Relaxed structures: monolayer MoSSe (Se side down) on Sn(100)

The learned potential PET-MAD placed the sheet on the contact. DFT then relaxed the sheet and the contact's outer planes.

The sheet on a slab of the contact (Mo4S4Se4Sn16), relaxed in r2SCAN+rVV10:
28
Lattice="6.4733 0 0 -3.2367 5.6061 0 0 0 29.5115" pbc="T T F"
Sn 3.234 0.004 7.123
Sn -1.216 2.106 7.123
Sn 1.616 2.807 7.123
Sn -2.834 4.909 7.123
Sn -0.002 0.002 9.974
Sn 2.022 2.105 9.974
Sn -1.62 2.805 9.974
Sn 0.403 4.908 9.974
Sn 3.236 0.001 12.873
Sn -1.214 2.104 12.873
Sn 1.617 2.804 12.873
Sn -2.833 4.907 12.873
Sn 1.831 2.423 15.825
Sn 5.054 2.441 15.83
Sn 0.212 5.226 15.825
Sn 3.435 5.244 15.83
Se 1.803 0.257 19.185
Se 5.039 0.257 19.186
Se 0.184 3.06 19.185
Se 3.421 3.06 19.186
Mo 0.185 1.192 20.88
Mo 3.421 1.191 20.88
Mo -1.433 3.995 20.88
Mo 1.802 3.994 20.88
S 1.803 0.258 22.404
S 5.04 0.258 22.403
S 0.185 3.06 22.404
S 3.421 3.061 22.403

The sheet on a slab of the contact (Mo4S4Se4Sn20), relaxed in r2SCAN+rVV10:
32
Lattice="6.4733 0 0 -3.2367 5.6061 0 0 0 32.4497" pbc="T T F"
Sn 6.47 0.005 7.119
Sn 2.02 2.107 7.118
Sn 4.851 2.808 7.119
Sn 0.402 4.91 7.118
Sn 3.234 0.004 9.994
Sn -1.216 2.106 9.993
Sn 1.616 2.807 9.994
Sn -2.834 4.909 9.993
Sn -0.002 0.002 12.887
Sn 2.022 2.105 12.886
Sn -1.62 2.805 12.887
Sn 0.403 4.908 12.886
Sn 3.236 0.001 15.768
Sn -1.214 2.104 15.767
Sn 1.617 2.804 15.768
Sn -2.833 4.907 15.767
Sn 1.848 2.377 18.724
Sn 5.018 2.488 18.727
Sn 0.23 5.18 18.724
Sn 3.4 5.291 18.727
Se 1.818 0.241 22.129
Se 5.055 0.241 22.128
Se 0.2 3.044 22.129
Se 3.436 3.045 22.128
Mo 0.199 1.176 23.823
Mo 3.437 1.177 23.823
Mo -1.419 3.979 23.823
Mo 1.819 3.98 23.823
S 1.818 0.242 25.346
S 5.055 0.242 25.347
S 0.2 3.045 25.346
S 3.437 3.045 25.347
